Relaxed structures from a DFT study of the asymmetric 48.2° grain boundary (5 -7 1)/(-1 -1 1) (Σ15) in L12 Ni3Si

They can include metastable forms and reference structures, such as a clean host or a free molecule. Learned potentials proposed many of the starting structures, and made any amorphous part.

A form of the boundary (243 Ni and 81 Si atoms), relaxed in r2SCAN:
324
Lattice="8.4853 0 0.0009 4.2427 12.2475 0.0046 1.6843 2.9744 32.7838" pbc="T T T"
Si 0 0 0
Ni 4.243 0 0
Ni 2.121 6.124 0
Ni 6.364 6.124 0
Ni 3.528 4.164 0.411
Ni 7.777 4.163 0.384
Ni 5.661 10.282 0.42
Si 9.901 10.292 0.399
Ni 4.949 2.209 0.777
Ni 9.193 2.203 0.787
Si 7.069 8.324 0.791
Ni 11.309 8.326 0.791
Ni 2.115 0.244 1.21
Ni 6.359 0.261 1.208
Si 4.241 6.365 1.206
Ni 8.491 6.367 1.202
Ni 5.655 4.416 1.593
Si 9.901 4.412 1.612
Ni 12.017 10.538 1.596
Ni 7.79 10.563 1.622
Ni 2.838 2.429 2.011
Si 7.075 2.454 2.008
Ni 4.924 8.56 2.018
Ni 9.179 8.579 1.97
Si 4.242 0.497 2.419
Ni 8.472 0.505 2.397
Ni 6.369 6.616 2.401
Ni 10.612 6.626 2.416
Ni 3.533 4.645 2.796
Ni 7.773 4.644 2.779
Si 5.658 10.783 2.812
Ni 9.914 10.787 2.809
Ni 4.969 2.697 3.176
Ni 9.209 2.693 3.17
Si 11.302 8.792 3.167
Ni 7.048 8.852 3.16
Ni 2.087 0.715 3.642
Ni 4.248 6.824 3.643
Si 8.501 6.838 3.631
Ni 6.358 0.727 3.652
Si 5.67 4.886 4.004
Ni 9.887 4.899 3.986
Ni 12.073 11.037 3.976
Ni 7.796 11.047 4.054
Ni 9.171 9.042 4.332
Ni 7.097 2.923 4.392
Si 2.836 2.956 4.42
Ni 4.927 9.044 4.42
Si 8.469 1.013 4.824
Ni 4.224 1.056 4.814
Ni 6.391 7.145 4.773
Ni 10.608 7.061 4.858
Ni 3.492 5.085 5.193
Ni 7.779 5.142 5.172
Si 9.888 11.273 5.188
Ni 5.702 11.191 5.293
Ni 9.195 3.173 5.538
Si 7.067 9.229 5.514
Ni 11.242 9.293 5.481
Ni 5.046 3.194 5.578
Ni 8.511 7.4 6.003
Ni 2.073 1.218 6.05
Ni 6.352 1.253 6.09
Si 4.207 7.322 6.053
Ni 5.663 5.493 6.318
Ni 12.021 11.514 6.342
Ni 7.84 11.684 6.467
Ni 9.772 5.348 6.665
Ni 9.099 9.588 6.74
Ni 2.956 3.32 6.848
Ni 4.752 9.445 6.852
Ni 7.149 3.557 7.244
Si 4.289 1.445 7.31
Ni 8.429 1.402 7.294
Ni 6.31 7.65 7.295
Ni 10.581 7.657 7.314
Si 7.666 5.887 7.406
Ni 3.49 5.695 7.527
Si 5.533 11.787 7.547
Ni 9.941 11.72 7.576
Si 9.437 3.355 7.735
Si 4.919 3.958 7.688
Si 11.19 9.805 7.687
Ni 6.907 9.955 7.659
Ni 2.194 1.483 8.62
Ni 6.367 1.524 8.796
Ni 4.399 7.572 9.021
Ni 8.629 7.592 9.092
Ni 8.749 10.083 9.242
Ni 2.333 4.044 9.327
Ni 8.644 5.082 9.259
Si 10.715 6.401 9.339
Ni 4.415 10.065 9.286
Ni 4.288 2.651 9.386
Ni 6.54 6.339 9.418
Si 6.452 8.748 9.44
Ni 8.574 12.519 9.39
Ni 12.767 12.501 9.414
Ni 8.425 2.647 9.534
Si 6.545 3.947 9.54
Ni 6.516 11.318 9.529
Ni 4.497 5.113 9.579
Ni 10.779 8.758 9.563
Si 10.746 11.362 9.613
Ni 7.88 8.866 11.242
Ni 5.852 2.709 11.298
Ni 10.054 5.193 11.337
Si 7.927 6.398 11.311
Ni 3.623 6.505 11.298
Ni 5.73 7.635 11.335
Ni 3.671 1.482 11.414
Ni 1.574 2.74 11.355
Si 3.669 3.9 11.408
Ni 9.915 7.61 11.425
Si 3.696 8.862 11.389
Ni 5.77 10.066 11.423
Ni 9.985 10.082 11.43
Si 7.932 11.312 11.391
Ni 12.164 11.26 11.407
Ni 5.773 12.542 11.415
Ni 10.067 12.579 11.392
Si 7.964 1.463 11.466
Ni 7.948 4.004 11.463
Ni 5.814 5.214 11.515
Ni 3.006 5.17 13.328
Ni 7.235 7.595 13.297
Ni 0.851 1.511 13.411
Si 5.065 1.494 13.394
Ni 2.956 2.714 13.398
Ni 7.195 2.696 13.379
Ni 5.092 3.89 13.382
Si 9.348 3.939 13.383
Ni 9.34 6.338 13.403
Si 5.082 6.404 13.407
Ni 2.959 7.613 13.38
Ni 5.103 8.819 13.407
Si 9.328 8.834 13.4
Ni 7.244 10.042 13.371
Ni 11.451 10.05 13.391
Si 5.103 11.296 13.397
Ni 9.336 11.312 13.41
Ni 7.199 12.505 13.396
Ni 11.466 12.497 13.407
Ni 7.213 5.152 13.463
Si 2.261 1.493 15.4
Ni 6.497 1.493 15.383
Ni 4.372 2.724 15.403
Ni 8.612 2.738 15.388
Si 6.504 3.947 15.397
Ni 2.256 3.967 15.373
Ni 4.386 5.175 15.366
Ni 8.619 5.187 15.432
Ni 6.497 6.437 15.387
Si 10.742 6.391 15.376
Ni 4.367 7.629 15.411
Ni 8.616 7.628 15.358
Si 6.503 8.842 15.375
Ni 10.736 8.849 15.392
Ni 4.368 10.075 15.381
Ni 8.618 10.073 15.409
Ni 6.497 11.285 15.376
Si 10.744 11.285 15.402
Ni 8.615 12.523 15.396
Ni 12.865 12.523 15.41
Ni 1.551 2.71 17.372
Ni 5.801 2.71 17.387
Si 3.672 3.948 17.381
Ni 7.919 3.948 17.407
Ni 5.798 5.16 17.373
Ni 10.047 5.158 17.402
Ni 3.68 6.384 17.39
Si 7.913 6.391 17.407
Ni 5.8 7.605 17.425
Ni 10.049 7.604 17.372
Si 3.673 8.842 17.406
Ni 7.919 8.796 17.396
Ni 5.796 10.046 17.35
Ni 10.029 10.058 17.417
Si 7.911 11.286 17.386
Ni 12.16 11.266 17.409
Ni 5.803 12.495 17.395
Ni 10.043 12.509 17.38
Ni 7.918 13.74 17.399
Si 12.155 13.74 17.382
Ni 7.203 10.081 19.32
Ni 2.95 2.736 19.376
Ni 7.216 2.728 19.387
Ni 5.08 3.921 19.372
Si 9.313 3.937 19.386
Ni 2.965 5.183 19.391
Ni 7.172 5.191 19.411
Si 5.088 6.399 19.383
Ni 9.313 6.414 19.376
Ni 11.457 7.62 19.402
Si 9.334 8.829 19.375
Ni 5.076 8.895 19.38
Si 5.068 11.294 19.399
Ni 9.324 11.343 19.4
Ni 7.22 12.537 19.404
Ni 11.459 12.519 19.385
Si 9.351 13.739 19.388
Ni 13.564 13.722 19.372
Ni 7.18 7.638 19.486
Ni 11.41 10.063 19.454
Ni 8.602 10.019 21.268
Ni 6.468 11.229 21.319
Si 6.452 13.77 21.316
Ni 4.348 2.654 21.39
Ni 8.643 2.691 21.367
Si 6.484 3.921 21.392
Ni 2.252 3.973 21.375
Ni 4.431 5.151 21.352
Ni 8.646 5.167 21.359
Si 10.72 6.371 21.394
Ni 4.5 7.623 21.357
Ni 8.685 7.598 21.448
Ni 4.362 10.04 21.446
Si 10.747 11.333 21.375
Ni 12.842 12.493 21.428
Ni 10.745 13.751 21.369
Ni 6.536 6.367 21.54
Ni 10.793 8.728 21.484
Si 6.489 8.836 21.471
Ni 8.564 12.524 21.484
Si 3.67 3.871 23.17
Ni 3.637 6.475 23.22
Ni 9.919 10.12 23.204
Si 7.871 11.286 23.243
Ni 5.991 12.586 23.249
Ni 7.9 3.915 23.254
Si 7.964 6.485 23.342
Ni 1.648 2.732 23.369
Ni 5.842 2.714 23.393
Si 3.701 8.832 23.444
Ni 7.876 8.894 23.364
Ni 10.128 12.582 23.397
Ni 5.666 5.15 23.541
Ni 10.001 5.168 23.497
Ni 5.772 10.151 23.523
Ni 12.083 11.189 23.456
Ni 5.787 7.641 23.69
Ni 10.016 7.661 23.761
Ni 8.049 13.709 23.987
Ni 12.222 13.75 24.163
Si 4.979 11.879 25.048
Ni 7.509 5.278 25.124
Si 3.225 5.428 25.095
Si 9.497 11.275 25.095
Si 8.883 3.446 25.235
Ni 4.474 3.513 25.206
Ni 10.926 9.538 25.256
Si 6.75 9.346 25.377
Ni 3.835 7.576 25.469
Ni 8.106 7.583 25.487
Ni 7.267 11.676 25.539
Ni 5.987 13.831 25.488
Si 10.126 13.788 25.472
Ni 9.664 5.788 25.93
Ni 11.46 11.913 25.934
Ni 5.317 5.645 26.042
Ni 4.644 9.885 26.118
Ni 6.576 3.549 26.316
Ni 2.395 3.719 26.441
Ni 8.752 9.74 26.465
Si 10.208 7.911 26.73
Ni 8.064 13.98 26.693
Ni 12.343 14.015 26.732
Ni 5.905 7.833 26.78
Ni 9.369 12.039 27.204
Ni 5.221 12.06 27.245
Ni 3.173 5.94 27.302
Si 7.349 6.004 27.269
Ni 8.714 4.042 27.49
Si 4.528 3.96 27.595
Ni 6.637 10.091 27.611
Ni 10.923 10.148 27.59
Ni 3.808 8.172 27.924
Ni 8.025 8.088 28.009
Si 5.947 14.221 27.958
Ni 10.192 14.177 27.968
Ni 9.489 6.189 28.362
Ni 7.319 12.31 28.391
Si 11.58 12.277 28.362
Ni 5.245 6.192 28.451
Ni 6.62 4.186 28.728
Ni 2.343 4.196 28.806
Ni 4.529 10.334 28.796
Si 8.745 10.347 28.778
Ni 10.167 8.409 29.14
Ni 8.058 14.506 29.131
Ni 12.329 14.518 29.14
Si 5.915 8.395 29.151
Si 3.114 6.441 29.616
Ni 7.368 6.381 29.622
Ni 5.206 12.54 29.613
Ni 9.447 12.536 29.607
Ni 4.502 4.446 29.973
Si 8.758 4.45 29.971
Ni 6.643 10.589 30.003
Ni 10.882 10.588 29.987
Ni 3.804 8.607 30.367
Ni 8.046 8.617 30.381
Ni 5.944 14.728 30.386
Si 10.174 14.736 30.364
Ni 5.237 6.654 30.812
Ni 9.492 6.673 30.764
Si 7.341 12.779 30.775
Ni 11.578 12.805 30.772
Ni 2.398 4.695 31.187
Ni 6.626 4.67 31.16
Si 4.515 10.821 31.17
Ni 8.761 10.817 31.19
Ni 5.925 8.866 31.581
Si 10.174 8.868 31.577
Ni 8.057 14.972 31.575
Ni 12.301 14.989 31.573
Ni 3.107 6.907 31.991
Si 7.347 6.909 31.991
Ni 5.222 13.03 31.996
Ni 9.467 13.024 32.006
Si 4.515 4.941 32.383
Ni 8.754 4.951 32.363
Ni 6.639 11.07 32.399
Ni 10.888 11.069 32.372

A form of the boundary (246 Ni and 82 Si atoms), relaxed in r2SCAN:
328
Lattice="8.4853 0 0.0015 4.2427 12.2475 -0.0104 1.7486 5.7441 33.269" pbc="T T T"
Ni 0 0 0
Ni 4.243 0 0
Ni 2.121 6.124 0
Si 6.364 6.124 0
Si 3.552 4.17 0.402
Ni 7.794 4.165 0.395
Ni 5.648 10.275 0.411
Ni 9.877 10.286 0.399
Ni 4.972 2.217 0.804
Si 9.205 2.205 0.783
Ni 7.064 8.322 0.814
Ni 11.295 8.332 0.795
Ni 2.122 0.223 1.202
Si 6.362 0.246 1.171
Ni 4.238 6.381 1.213
Ni 8.472 6.365 1.203
Ni 5.683 4.429 1.596
Ni 9.904 4.421 1.621
Si 7.765 10.53 1.607
Ni 12.003 10.538 1.593
Ni 2.829 2.444 1.981
Ni 7.091 2.497 2.027
Si 4.934 8.559 2.02
Ni 9.194 8.565 2.02
Ni 8.48 0.505 2.334
Ni 4.231 0.493 2.368
Ni 6.339 6.617 2.43
Si 10.613 6.622 2.384
Ni 3.576 4.642 2.786
Si 7.795 4.659 2.844
Ni 5.609 10.763 2.84
Ni 9.875 10.769 2.793
Si 4.997 2.705 3.211
Ni 9.211 2.698 3.203
Ni 7.057 8.835 3.212
Ni 11.354 8.845 3.21
Ni 6.343 0.743 3.519
Si 2.125 0.716 3.587
Ni 8.447 6.848 3.603
Ni 4.212 6.807 3.659
Ni 5.685 4.847 4.045
Ni 9.985 4.948 4.025
Si 12.016 10.997 3.998
Ni 7.752 11.067 3.996
Ni 2.915 2.95 4.351
Si 9.141 9.062 4.392
Ni 7.134 2.89 4.545
Ni 4.973 8.974 4.49
Ni 8.455 0.85 4.664
Ni 4.267 1.006 4.756
Si 6.368 7.057 4.804
Ni 10.524 7.191 4.751
Ni 9.931 11.253 5.165
Si 3.611 5.097 5.323
Ni 7.872 5.136 5.261
Ni 5.598 11.226 5.268
Si 9.337 3.264 5.452
Ni 7.104 9.39 5.594
Ni 11.372 9.38 5.662
Ni 5.044 3.169 5.818
Si 6.305 1.063 5.856
Ni 1.985 1.196 5.923
Ni 4.071 7.237 6.074
Ni 8.388 7.339 6.07
Ni 5.706 5.474 6.489
Ni 9.99 5.498 6.506
Ni 7.841 11.567 6.507
Ni 11.959 11.602 6.605
Ni 2.718 3.446 6.716
Ni 9.19 9.579 6.726
Ni 8.242 1.79 6.792
Si 7.066 3.724 6.844
Si 4.889 9.643 6.809
Si 3.937 1.547 6.951
Si 10.509 7.69 6.991
Ni 6.192 7.784 7.035
Ni 5.756 11.677 7.756
Ni 6.026 1.768 8.054
Ni 3.701 5.375 8.072
Ni 7.915 5.574 8.126
Ni 3.96 7.95 8.424
Ni 1.654 1.815 8.488
Si 8.073 10.407 8.533
Ni 10.154 11.562 8.493
Si 1.608 4.21 8.556
Ni 8.122 8.029 8.563
Ni 3.842 2.919 8.745
Ni 5.835 4.162 8.699
Si 5.741 6.448 8.706
Ni 10.297 9.114 8.704
Si 12.296 12.833 8.659
Ni 8.068 3.134 8.821
Ni 10.134 6.544 8.812
Ni 6.047 9.397 8.829
Ni 3.84 10.454 8.783
Ni 7.942 12.654 8.769
Ni 2.93 4.202 10.52
Ni 9.17 5.167 10.521
Ni 7.215 6.526 10.469
Ni 5.115 12.551 10.479
Ni 5.024 5.335 10.627
Si 3.026 6.593 10.627
Ni 5.138 7.773 10.588
Ni 9.358 10.197 10.606
Ni 7.167 11.261 10.564
Ni 11.453 13.835 10.585
Si 7.244 13.871 10.599
Ni 0.952 2.743 10.693
Ni 5.104 2.864 10.704
Si 7.132 4.056 10.691
Ni 9.345 7.705 10.726
Ni 3.023 8.939 10.664
Si 7.279 8.908 10.724
Si 11.416 11.407 10.702
Ni 9.348 12.635 10.658
Ni 5.05 10.168 10.83
Ni 2.36 2.905 12.623
Ni 8.668 4.046 12.634
Si 4.412 4.075 12.629
Ni 2.251 5.35 12.556
Ni 6.548 5.317 12.591
Ni 4.415 6.548 12.636
Si 8.652 6.511 12.623
Ni 6.554 7.745 12.616
Ni 10.796 10.214 12.639
Si 8.632 11.435 12.592
Ni 6.547 12.685 12.552
Si 12.89 13.86 12.593
Ni 6.548 2.847 12.656
Ni 10.779 7.777 12.679
Si 4.415 8.965 12.697
Ni 8.667 9.019 12.658
Ni 6.542 10.227 12.697
Ni 4.426 11.502 12.679
Ni 10.781 12.662 12.651
Ni 8.668 13.861 12.66
Ni 3.712 2.844 14.646
Si 1.581 4.075 14.617
Ni 5.82 4.099 14.623
Ni 3.687 5.293 14.597
Ni 7.941 5.298 14.617
Si 5.821 6.525 14.636
Ni 10.062 6.509 14.634
Ni 7.952 7.746 14.622
Ni 5.828 8.96 14.645
Ni 3.708 10.207 14.642
Si 5.83 11.44 14.643
Ni 10.059 11.426 14.628
Ni 7.929 12.636 14.632
Ni 5.82 13.883 14.597
Si 10.067 13.878 14.65
Ni 7.942 2.853 14.651
Ni 3.703 7.74 14.657
Si 10.067 8.978 14.654
Ni 7.946 10.198 14.669
Ni 12.18 12.663 14.668
Ni 2.994 4.084 16.613
Si 7.242 4.079 16.642
Ni 5.111 5.306 16.632
Ni 9.346 5.296 16.636
Si 2.998 6.522 16.636
Ni 7.236 6.525 16.616
Ni 5.114 7.752 16.639
Ni 9.359 7.751 16.634
Ni 2.999 8.981 16.637
Si 7.241 8.981 16.637
Ni 5.124 10.21 16.64
Ni 9.368 10.209 16.635
Si 11.485 11.44 16.638
Ni 5.137 12.666 16.638
Ni 9.371 12.656 16.642
Si 7.241 13.882 16.632
Ni 5.12 15.104 16.627
Ni 9.363 15.104 16.627
Ni 7.247 11.437 16.658
Ni 11.488 13.877 16.661
Si 4.415 4.083 18.624
Ni 2.303 5.298 18.606
Ni 6.554 5.325 18.642
Ni 4.424 6.536 18.646
Si 8.652 6.521 18.631
Ni 6.536 7.763 18.605
Ni 10.774 7.755 18.631
Si 4.415 8.983 18.62
Ni 8.655 9.001 18.629
Ni 10.78 10.221 18.617
Si 8.662 11.437 18.638
Ni 4.42 11.453 18.64
Ni 6.541 15.108 18.622
Ni 10.77 15.118 18.628
Ni 8.662 4.079 18.677
Ni 6.53 10.215 18.652
Ni 6.541 12.663 18.657
Ni 10.796 12.668 18.677
Ni 8.663 13.863 18.651
Si 12.902 13.886 18.657
Ni 5.815 4.1 20.614
Ni 3.701 5.3 20.623
Ni 10.057 6.459 20.595
Ni 3.687 7.748 20.635
Ni 7.941 7.734 20.577
Ni 5.816 8.942 20.616
Si 10.067 8.996 20.577
Ni 3.704 10.184 20.595
Ni 10.067 11.414 20.638
Ni 5.815 13.916 20.64
Si 10.07 13.887 20.645
Ni 7.935 15.114 20.618
Si 1.593 4.101 20.681
Ni 7.936 5.276 20.722
Si 5.85 6.527 20.682
Ni 7.929 10.217 20.658
Si 5.831 11.451 20.651
Ni 7.934 12.644 20.683
Ni 12.231 12.612 20.718
Ni 12.122 15.057 20.651
Ni 9.433 7.793 22.444
Ni 5.138 10.257 22.548
Ni 5.135 5.326 22.616
Si 3.066 6.554 22.572
Ni 2.974 9.023 22.609
Si 7.203 9.053 22.55
Si 11.456 11.369 22.646
Ni 9.459 12.627 22.647
Si 7.351 13.906 22.583
Ni 9.378 15.097 22.57
Ni 13.53 15.219 22.581
Ni 3.029 4.126 22.689
Si 7.238 4.091 22.675
Ni 7.315 6.7 22.71
Ni 5.125 7.765 22.668
Ni 9.344 10.188 22.686
Ni 9.368 5.41 22.795
Ni 7.268 11.436 22.805
Ni 5.313 12.794 22.753
Ni 11.552 13.76 22.754
Ni 8.435 8.565 24.445
Ni 6.54 5.308 24.505
Ni 10.643 7.507 24.491
Ni 4.349 11.417 24.462
Ni 6.414 14.828 24.453
Ni 10.64 15.043 24.529
Si 2.186 5.128 24.615
Ni 4.186 8.847 24.57
Si 8.742 11.513 24.568
Ni 8.647 13.799 24.575
Si 6.409 7.554 24.741
Ni 6.361 9.932 24.711
Si 12.874 13.751 24.718
Ni 4.328 6.4 24.781
Ni 12.829 16.146 24.786
Ni 10.523 10.011 24.85
Ni 6.568 12.388 25.148
Ni 10.782 12.586 25.201
Ni 8.457 16.193 25.219
Ni 8.727 6.284 25.518
Ni 8.29 10.178 26.239
Si 3.973 10.272 26.283
Si 10.546 16.415 26.323
Si 7.417 14.237 26.43
Si 9.593 8.319 26.464
Ni 5.293 8.382 26.548
Ni 6.241 16.172 26.482
Ni 11.764 14.515 26.558
Ni 2.524 6.359 26.669
Ni 6.642 6.394 26.767
Ni 4.492 12.464 26.768
Ni 8.776 12.488 26.785
Ni 6.095 10.622 27.204
Ni 10.412 10.725 27.2
Ni 12.497 16.765 27.351
Si 8.178 16.898 27.418
Ni 9.439 14.793 27.456
Ni 3.111 8.582 27.612
Ni 7.379 8.572 27.679
Si 5.145 14.698 27.822
Ni 8.885 6.736 28.006
Ni 6.61 12.826 28.013
Si 10.872 12.865 27.951
Ni 4.551 6.709 28.109
Ni 3.958 10.771 28.523
Si 8.115 10.904 28.469
Ni 10.215 16.955 28.518
Ni 6.027 17.112 28.61
Ni 7.348 15.072 28.729
Ni 9.509 8.988 28.783
Si 5.342 8.9 28.882
Ni 11.567 15.012 28.923
Ni 4.497 13.013 29.249
Ni 8.798 13.115 29.229
Ni 6.73 6.895 29.278
Si 2.466 6.964 29.276
Ni 10.271 11.155 29.615
Ni 6.035 11.113 29.671
Si 12.357 17.245 29.687
Ni 8.139 17.219 29.754
Ni 3.128 9.117 30.064
Ni 7.426 9.127 30.062
Ni 5.271 15.263 30.071
Si 9.486 15.256 30.063
Ni 8.874 7.199 30.433
Si 6.687 13.302 30.43
Ni 4.607 7.193 30.481
Ni 10.907 13.32 30.488
Ni 8.143 11.345 30.843
Si 3.87 11.339 30.89
Ni 6.002 17.456 30.94
Ni 10.252 17.468 30.905
Ni 7.392 15.464 31.247
Ni 5.288 9.396 31.254
Si 9.549 9.403 31.254
Ni 11.654 15.518 31.292
Ni 2.479 7.423 31.681
Si 6.718 7.431 31.667
Ni 4.578 13.54 31.653
Ni 8.8 13.533 31.678
Ni 6.01 11.596 32.071
Ni 10.244 11.581 32.061
Si 8.12 17.715 32.103
Ni 12.361 17.738 32.072
Ni 3.187 9.629 32.479
Ni 7.419 9.64 32.459
Ni 9.511 15.744 32.47
Si 5.278 15.756 32.491
Ni 4.605 7.676 32.874
Ni 8.835 7.686 32.863
Ni 6.688 13.797 32.879
Si 10.931 13.791 32.872
